Relaxed structures from a DFT study of an N vacancy near the interface of Al2O3 on Al0.25Ga0.75N(0001)

They can include metastable forms and reference structures, such as a clean host or a free molecule. Learned potentials proposed many of the starting structures, and made any amorphous part.

A periodic cell (Al142Ga112H8N149O158, charge +1), relaxed in HSE06:
569
Lattice="11.037 11.47 0 -11.92 11.47 0 -0.3357 -0.4538 23.5157" pbc="T T T"
N -8.434 12.357 0.018
N 3.041 12.353 0.032
N -6.348 14.65 0.05
N 2.525 4.001 0.122
N -0.533 4.795 0.117
N -3.642 5.495 0.076
N 0.797 10.092 0.08
N 5.129 14.649 0.053
N 2.083 15.469 0.122
N -0.975 16.264 0.117
N -4.083 16.966 0.075
N 0.356 21.562 0.067
N 0.352 1.683 0.205
N 4.704 6.292 0.211
N -4.564 8.594 0.191
N 6.914 8.595 0.193
N -0.09 13.149 0.219
N -3.201 13.87 0.159
N 8.277 13.869 0.159
N 4.263 17.761 0.208
N 1.726 7.086 0.299
N -1.441 7.845 0.34
N -7.538 9.33 0.255
N 3.937 9.333 0.269
N -2.366 10.924 0.34
N 9.11 10.923 0.331
N -5.39 11.635 0.323
N 6.088 11.634 0.327
N 1.288 18.552 0.284
N -1.885 19.315 0.33
Al -6.753 12.93 0.728
Al 4.727 12.93 0.731
Ga -9.741 13.65 0.723
Ga 1.737 13.654 0.725
Ga -4.578 15.191 0.687
Ga 6.901 15.188 0.687
Ga -1.007 3.005 0.751
Ga 1.215 5.252 0.804
Ga -1.914 5.996 0.807
Ga -4.948 6.763 0.78
Ga -8.918 10.625 0.758
Ga 2.555 10.624 0.767
Ga -0.526 11.337 0.815
Ga -1.451 14.48 0.752
Ga -7.605 15.934 0.767
Ga 3.873 15.936 0.767
Ga 0.774 16.726 0.802
Ga -2.354 17.471 0.807
Ga -5.386 18.235 0.78
Al 3.039 19.045 0.847
Ga -0.968 22.81 0.808
Al 3.483 7.573 0.851
Ga 0.348 8.357 0.859
Ga -2.823 9.093 0.898
Ga 8.663 9.095 0.898
Al -5.823 9.837 0.861
Al 5.661 9.838 0.864
Al -3.645 12.192 0.882
Al 7.838 12.189 0.883
Ga -0.092 19.824 0.853
N -0.97 2.971 2.707
N 4.308 4.491 2.73
N -4.965 6.798 2.738
N 6.516 6.799 2.739
N 3.392 7.561 2.741
N -5.828 9.892 2.749
N -8.935 10.671 2.722
N -6.757 12.865 2.676
N 4.719 12.861 2.68
N -9.774 13.642 2.702
N 1.705 13.64 2.706
N -1.411 14.438 2.71
N -4.529 15.196 2.691
N 6.949 15.195 2.691
N 3.866 15.961 2.73
N 2.949 19.032 2.736
N 1.231 5.307 2.762
N -1.874 6.013 2.766
N 0.383 8.317 2.821
N -2.766 9.09 2.818
N 8.718 9.091 2.817
N 5.65 9.891 2.754
N 2.528 10.663 2.762
N -0.535 11.364 2.779
N 10.942 11.372 2.752
N -3.686 12.154 2.763
N 7.793 12.153 2.764
N 0.791 16.773 2.759
N -2.314 17.483 2.765
N -0.055 19.779 2.795
Ga 2.543 3.975 3.342
Ga -7.621 9.368 3.345
Ga 3.868 9.359 3.341
Al -5.429 11.654 3.336
Al 6.056 11.654 3.337
Al -8.485 12.402 3.335
Al 2.994 12.409 3.334
Ga -0.081 13.176 3.347
Ga -6.289 14.663 3.318
Ga 5.19 14.667 3.315
Ga 2.101 15.452 3.343
Ga 0.359 1.698 3.353
Ga -0.536 4.745 3.377
Ga -3.658 5.502 3.353
Ga 4.75 6.279 3.35
Al 1.68 7.042 3.37
Ga -1.432 7.802 3.372
Ga -4.541 8.578 3.402
Ga 6.95 8.576 3.401
Ga 0.79 10.113 3.426
Ga -2.336 10.887 3.384
Ga 9.159 10.89 3.391
Ga -3.194 13.948 3.351
Ga 8.287 13.946 3.351
Ga -0.977 16.22 3.378
Ga -4.094 16.972 3.355
Ga 4.302 17.755 3.35
Al 1.233 18.517 3.373
Ga -1.857 19.276 3.38
Ga 0.361 21.587 3.396
N -5.4 11.647 5.239
N 6.075 11.649 5.241
N 0.309 1.723 5.312
N -2.699 2.478 5.313
N 2.54 3.983 5.297
N -0.554 4.71 5.34
N -3.671 5.547 5.31
N -6.689 6.315 5.31
N 4.79 6.316 5.31
N 1.661 7.052 5.273
N -1.449 7.844 5.327
N -7.644 9.388 5.298
N 3.834 9.383 5.297
N -10.657 10.127 5.343
N -2.306 10.832 5.341
N 9.169 10.838 5.346
N -8.519 12.37 5.254
N 2.955 12.371 5.256
N -0.124 13.176 5.311
N -3.138 13.943 5.312
N -6.278 14.684 5.279
N 5.199 14.688 5.277
N 2.098 15.445 5.298
N -0.993 16.17 5.34
N -4.111 17.012 5.311
N 1.22 18.505 5.273
N -1.888 19.305 5.333
N -4.495 8.562 5.355
N 6.986 8.56 5.355
Ga 2.093 2.193 5.944
Al -0.977 2.956 5.945
Ga -4.065 3.735 5.916
Ga 4.318 4.504 5.89
Ga -1.882 6.015 5.922
Al -4.955 6.806 5.908
Al 6.53 6.803 5.909
Ga -8.055 7.584 5.914
Ga 3.434 7.574 5.921
Ga 0.325 8.293 5.929
Al -2.758 9.082 5.931
Al 8.736 9.084 5.93
Ga -5.854 9.868 5.912
Ga 5.652 9.868 5.915
Al -8.932 10.633 5.923
Al 2.66 10.667 5.948
Ga -3.647 12.157 5.925
Ga 7.848 12.151 5.924
Ga -6.749 12.9 5.899
Ga 4.751 12.913 5.903
Al -1.423 14.429 5.947
Ga -4.509 15.204 5.916
Ga 3.874 15.981 5.89
Ga 0.778 16.727 5.95
Ga -2.318 17.494 5.92
Ga -0.097 19.798 5.935
Ga -0.091 -0.08 5.961
Ga 1.217 5.245 5.951
Ga -0.563 11.401 5.953
Ga 1.652 13.674 5.952
N 4.27 4.497 7.83
N -4.946 6.808 7.796
N 6.533 6.807 7.796
N -2.727 9.099 7.822
N 8.752 9.099 7.826
N -8.913 10.61 7.824
N 2.559 10.606 7.809
N -6.76 12.916 7.85
N 4.716 12.915 7.85
N 3.828 15.966 7.83
N -0.058 -0.049 7.919
N 2.057 2.231 7.921
N -0.98 2.908 7.856
N -4.042 3.702 7.868
N 1.25 5.232 7.922
N -1.859 6.016 7.859
N -8.047 7.624 7.867
N 3.433 7.623 7.866
N 0.352 8.33 7.86
N -5.894 9.878 7.859
N 5.582 9.878 7.858
N -0.488 11.41 7.894
N -3.633 12.174 7.88
N 7.842 12.177 7.882
N 1.617 13.699 7.922
N -1.419 14.37 7.854
N -4.482 15.17 7.868
N 0.809 16.696 7.925
N -2.301 17.48 7.861
N -0.094 19.787 7.884
Ga -6.722 6.301 8.414
Ga 4.763 6.294 8.416
Ga -4.523 8.618 8.438
Ga 6.965 8.617 8.44
Ga -6.293 14.705 8.439
Ga 5.186 14.71 8.441
Al 0.33 1.69 8.543
Al -2.729 2.45 8.459
Al 2.573 3.97 8.479
Ga -0.573 4.718 8.506
Ga -3.64 5.525 8.468
Ga 1.685 7.052 8.504
Ga -1.429 7.795 8.502
Al -7.624 9.38 8.467
Al 3.864 9.371 8.471
Ga -10.67 10.096 8.535
Ga 0.808 10.094 8.543
Ga -2.29 10.882 8.496
Ga 9.196 10.886 8.5
Ga -5.422 11.663 8.502
Ga 6.062 11.664 8.504
Ga -8.525 12.393 8.509
Ga 2.956 12.406 8.517
Al -0.109 13.163 8.54
Al -3.172 13.92 8.459
Al 2.131 15.447 8.481
Ga -1.012 16.19 8.505
Ga -4.077 16.992 8.467
Ga 1.237 18.526 8.507
Ga -1.861 19.263 8.504
N -2.701 2.473 10.341
N -6.708 6.279 10.333
N 4.77 6.28 10.333
N -3.142 13.94 10.339
N 2.653 3.983 10.388
N -3.666 5.539 10.414
N -1.411 7.763 10.443
N -4.537 8.701 10.37
N 6.938 8.7 10.371
N -7.623 9.416 10.363
N 3.853 9.417 10.36
N -2.256 10.883 10.436
N 9.216 10.884 10.446
N -6.316 14.742 10.373
N 5.163 14.741 10.374
N 2.212 15.45 10.389
N -4.108 17.007 10.415
N 0.305 1.684 10.493
N -0.602 4.701 10.473
N 1.694 7.033 10.471
N -10.627 10.044 10.5
N 0.853 10.044 10.494
N -5.456 11.678 10.462
N 6.02 11.678 10.461
N -8.552 12.364 10.478
N 2.926 12.361 10.475
N -0.137 13.148 10.486
N -1.043 16.168 10.473
N 1.254 18.499 10.479
N -1.857 19.23 10.45
Ga -4.072 3.717 10.918
Ga 1.235 5.201 10.89
Ga -4.515 15.186 10.917
Ga 0.794 16.672 10.891
Al -1.02 2.934 11.042
Al 4.385 4.562 10.987
Ga -4.974 6.868 10.96
Ga 6.506 6.867 10.961
Ga -7.982 7.6 10.97
Ga 3.498 7.597 10.971
Ga -2.73 9.108 10.998
Ga 8.75 9.108 11.001
Al -5.884 9.91 10.988
Al 5.596 9.91 10.988
Ga -6.796 12.985 11.027
Ga 4.685 12.986 11.029
Al -1.462 14.403 11.041
Al 3.943 16.033 10.988
Ga 2.085 2.232 11.067
Ga 0.341 8.255 11.148
Al -8.924 10.602 11.11
Al 2.556 10.602 11.112
Ga -3.635 12.159 11.053
Ga 7.844 12.16 11.056
Ga 1.643 13.703 11.069
Ga -0.1 19.726 11.145
Ga -1.939 6.011 11.171
Ga -11.977 11.287 11.184
Ga -0.499 11.287 11.186
Ga -2.381 17.482 11.172
H -3.581 12.172 12.592
H 7.876 12.188 12.595
O 1.158 4.994 12.717
O -4.869 7.354 12.721
O 6.608 7.354 12.722
O -6.144 9.91 12.727
O 5.329 9.91 12.725
O -4.583 14.831 12.746
O 6.894 14.835 12.748
O 0.718 16.462 12.718
O -7.593 7.481 12.77
O 3.882 7.481 12.77
O -2.398 8.957 12.816
O -7.181 13.493 12.844
O 4.295 13.491 12.842
O -7.179 16.232 12.75
O 4.297 16.231 12.752
O -2.843 20.428 12.821
O -1.073 2.98 12.866
O -8.885 10.787 12.905
O 2.592 10.785 12.903
O -1.513 14.447 12.865
O 1.879 2.433 12.988
O -2.469 6.115 13.003
O 0.243 7.873 13.042
O -0.234 10.724 12.984
O 1.435 13.898 12.986
O -2.913 17.581 13.005
O -0.201 19.343 13.046
O -0.678 22.198 12.989
Al -3.312 7.649 13.557
Al -6.226 14.851 13.628
Al 5.251 14.851 13.629
Al -3.753 19.117 13.559
Al 0.511 3.566 13.668
Al -6.148 8.297 13.693
Al 5.33 8.297 13.694
Al -3.163 14.319 13.75
Al 0.067 15.039 13.669
Al -2.722 2.849 13.75
Al 4.001 6.041 13.796
Al 0.841 6.372 13.787
Al -7.313 10.737 13.835
Al 4.164 10.739 13.836
Al 3.559 17.513 13.796
Al 0.4 17.842 13.786
Al -0.896 9.191 13.949
Al -1.337 20.663 13.946
Al -8.593 13.63 13.983
Al 2.883 13.629 13.983
Al 1.143 11.149 14.191
Al -10.335 11.15 14.19
O -0.362 5.353 14.594
O 2.417 6.169 14.647
O -3.223 12.747 14.619
O 8.258 12.748 14.621
O -0.802 16.818 14.592
O 1.976 17.639 14.647
Al -2.142 5.705 14.794
O -4.502 8.563 14.751
O 6.975 8.563 14.752
O -6.367 11.87 14.815
O 5.112 11.871 14.815
O -7.763 14.995 14.845
O 3.715 14.99 14.846
Al -2.584 17.174 14.795
O -6.365 6.782 14.91
O 5.112 6.784 14.91
O -7.226 9.307 14.866
O 4.25 9.308 14.865
O -2.45 3.956 15.049
O -1.876 7.602 14.984
O 2.669 12.147 14.986
O -8.809 12.151 14.989
O -2.891 15.424 15.049
O -2.32 19.068 14.986
O 0.45 0.796 15.07
O 0.749 9.641 15.121
O -1.994 10.195 15.111
O 9.486 10.194 15.114
O 0.006 12.264 15.069
O -5.219 14.38 15.081
O 6.26 14.38 15.081
O 0.309 21.114 15.122
Al -1.747 11.916 15.261
Al 9.735 11.916 15.261
O 0.845 3.352 15.401
Al -4.866 12.553 15.434
Al 6.614 12.552 15.435
O 0.405 14.818 15.4
O -3.95 5.853 15.531
O -4.393 17.321 15.531
Al -3.462 9.542 15.838
Al 8.017 9.541 15.838
Al -4.961 7.24 16.006
Al 6.518 7.24 16.006
Al -3.971 4.139 16.181
Al -4.413 15.608 16.182
Al -0.114 4.742 16.329
Al -0.556 16.209 16.329
Al 2.364 6.347 16.418
O -4.195 11.011 16.406
O 7.281 11.009 16.406
Al -7.396 12.22 16.354
Al 4.084 12.22 16.354
Al 1.922 17.816 16.418
Al 0.555 1.931 16.559
Al -7.444 9.027 16.555
Al 4.035 9.028 16.554
Al 0.112 13.399 16.559
Al -7.564 15.326 16.589
Al 3.915 15.324 16.588
O -8.959 8.098 16.729
O 2.521 8.099 16.728
O -1.163 1.289 16.779
O -1.726 5.69 16.818
Al 0.992 9.102 16.772
O -1.605 12.757 16.78
O -2.168 17.157 16.816
Al 0.55 20.573 16.771
O 0.746 6.145 16.861
Al -1.829 7.47 16.908
O 0.305 17.611 16.861
Al -2.272 18.937 16.909
O -3.485 8.174 16.977
O -5.76 12.802 17.034
O 5.719 12.801 17.034
O -3.928 19.642 16.977
O -8.098 13.73 17.135
O 3.381 13.728 17.134
O -6.163 7.944 17.223
O 5.313 7.946 17.223
O -5.986 15.884 17.231
O 5.492 15.882 17.231
O 3.272 5.111 17.29
O -0.67 8.775 17.302
O -7.521 10.658 17.299
O 3.956 10.658 17.299
O 2.83 16.578 17.29
O -1.112 20.243 17.302
O -0.201 3.416 17.557
O -0.642 14.882 17.556
O -2.984 3.705 17.668
O -3.425 15.173 17.668
Al -4.751 11.752 17.929
Al 6.728 11.751 17.929
Al -1.865 2.386 17.954
O -10.406 12.801 18.005
O 1.073 12.797 18.002
Al -2.306 13.854 17.955
O -9.915 9.802 18.361
O 1.563 9.8 18.364
Al -2.398 5.244 18.56
O 8.049 12.573 18.648
Al -2.839 16.713 18.56
O -3.429 12.57 18.651
Al -8.661 13.702 18.81
Al 2.816 13.7 18.808
O -1.752 7.11 18.862
Al -6.414 7.584 18.945
Al 5.062 7.585 18.944
O -2.196 18.575 18.86
Al -1.197 9.213 18.973
Al -6.034 16.016 19.05
Al -1.639 20.684 18.973
O -5.575 10.705 19.089
O 5.902 10.705 19.09
Al -10.399 11.383 19.102
Al 1.08 11.383 19.103
Al 5.445 16.014 19.05
O 2.104 3.593 19.222
Al 2.923 5.221 19.246
O -2.792 10.015 19.231
O 8.683 10.016 19.225
Al -7.395 10.568 19.213
Al 4.083 10.568 19.214
O -0.633 10.925 19.186
O 1.663 15.059 19.222
Al 2.483 16.689 19.244
O -1.076 22.396 19.183
Al 0.276 3.363 19.339
O 4.645 5.922 19.306
O -7.74 8.73 19.266
O 3.736 8.732 19.27
Al -0.166 14.832 19.339
O 4.205 17.39 19.304
O 1.678 6.564 19.36
O 1.238 18.031 19.358
O -0.926 2.065 19.484
O -0.84 4.841 19.51
Al 1.939 8.366 19.531
O -8.524 11.994 19.473
O 2.952 11.992 19.476
O -1.366 13.532 19.484
O -7.137 14.666 19.532
O 4.34 14.663 19.533
O -1.281 16.308 19.507
Al 1.498 19.835 19.526
O -3.955 5.118 19.578
Al -2.075 11.862 19.571
Al 9.403 11.864 19.569
O -4.396 16.587 19.578
Al -0.189 6.574 19.699
Al -4.372 9.606 19.733
Al 7.105 9.604 19.732
Al -0.63 18.043 19.696
O -4.993 8.017 19.817
O 6.481 8.017 19.817
O 0.111 8.431 19.963
O -0.33 19.898 19.957
O -10.34 11.121 21.02
O 1.137 11.12 21.027
O 0.54 3.526 21.223
O 3.037 5.041 21.178
O -7.5 10.528 21.193
O 3.976 10.528 21.2
O -5.216 13.471 21.232
O 6.262 13.47 21.233
O 0.098 14.994 21.224
O 2.597 16.506 21.177
O -9.438 8.585 21.346
O -2.635 11.998 21.299
O 8.841 11.998 21.294
O 2.038 8.585 21.355
O -8.52 13.671 21.432
O 2.959 13.667 21.439
Al -6.704 14.326 21.414
Al 4.774 14.325 21.414
O -6.137 16.149 21.43
O 5.343 16.147 21.43
O -2.555 3.765 21.483
Al -3.898 5.042 21.513
O -0.671 6.289 21.465
O -4.247 9.672 21.506
O 7.227 9.674 21.503
Al -8.742 11.843 21.546
O -2.997 15.235 21.482
Al -4.34 16.514 21.514
O -1.116 17.757 21.46
O -3.469 6.841 21.616
O -6.664 7.555 21.605
O 4.811 7.559 21.612
O -1.458 9.196 21.644
Al 0.466 9.516 21.631
Al 2.735 11.841 21.55
O -3.914 18.312 21.612
O -1.904 20.665 21.63
Al 0.027 20.987 21.629
Al 2.234 3.554 21.749
Al -0.895 4.463 21.708
Al 1.792 15.023 21.749
Al -1.337 15.934 21.708
Al -4.864 7.99 21.758
Al 6.614 7.992 21.76
Al -3.599 13.509 21.776
Al 7.88 13.507 21.776
Al 4.459 5.812 21.856
Al -7.817 8.92 21.902
Al 3.66 8.922 21.909
Al 4.018 17.28 21.854
Al -1.858 7.457 22.024
Al -2.737 10.394 22.031
Al 8.74 10.393 22.026
Al -2.302 18.928 22.017
H 0.011 1.207 22.701
H -0.435 12.668 22.715
H 1.356 6.661 22.795
H -5.699 11.161 22.815
H 5.781 11.161 22.819
H 0.921 18.124 22.781
